Relaxed crystal structures

ScFe2 (Fd-3m), relaxed in PBE:
{"group": "Fd-3m", "origin": 2, "cell": {"a": 6.955}, "sites": [["Sc", "8a", 0.125, 0.125, 0.125], ["Fe", "16d", 0.5, 0.5, 0.5]]}

ScTaFe4 (F-43m), relaxed in r2SCAN:
{"group": "F-43m", "cell": {"a": 6.94}, "sites": [["Sc", "4a", 0, 0, 0], ["Ta", "4c", 0.25, 0.25, 0.25], ["Fe", "16e", 0.625, 0.625, 0.625]]}

Sc2Fe17 (R-3m), relaxed in r2SCAN:
{"group": "R-3m", "cell": {"a": 8.428, "c": 12.251}, "sites": [["Sc", "6c", 0, 0, 0.3371], ["Fe", "6c", 0, 0, 0.0976], ["Fe", "9d", 0.5, 0, 0.5], ["Fe", "18f", 0.2972, 0, 0], ["Fe", "18h", 0.4987, 0.5013, 0.1535]]}

ScFe2Ga (Fm-3m), no spin, relaxed in r2SCAN:
{"group": "Fm-3m", "cell": {"a": 5.936}, "sites": [["Sc", "4a", 0, 0, 0], ["Fe", "8c", 0.25, 0.25, 0.25], ["Ga", "4b", 0.5, 0.5, 0.5]]}

ScHf2Fe6 (I41/amd), relaxed in r2SCAN:
{"group": "I4_1/amd", "origin": 2, "cell": {"a": 4.973, "c": 21.089}, "sites": [["Sc", "4a", 0, 0.75, 0.125], ["Hf", "8e", 0, 0.25, 0.2077], ["Fe", "8c", 0, 0, 0], ["Fe", "16h", 0, 0.0009, 0.3329]]}

ScHfFe4 (R-3m), relaxed in r2SCAN:
{"group": "R-3m", "cell": {"a": 4.974, "c": 24.366}, "sites": [["Sc", "6c", 0, 0, 0.0619], ["Hf", "6c", 0, 0, 0.4371], ["Fe", "6c", 0, 0, 0.2501], ["Fe", "9e", 0.5, 0, 0], ["Fe", "9d", 0.5, 0, 0.5]]}
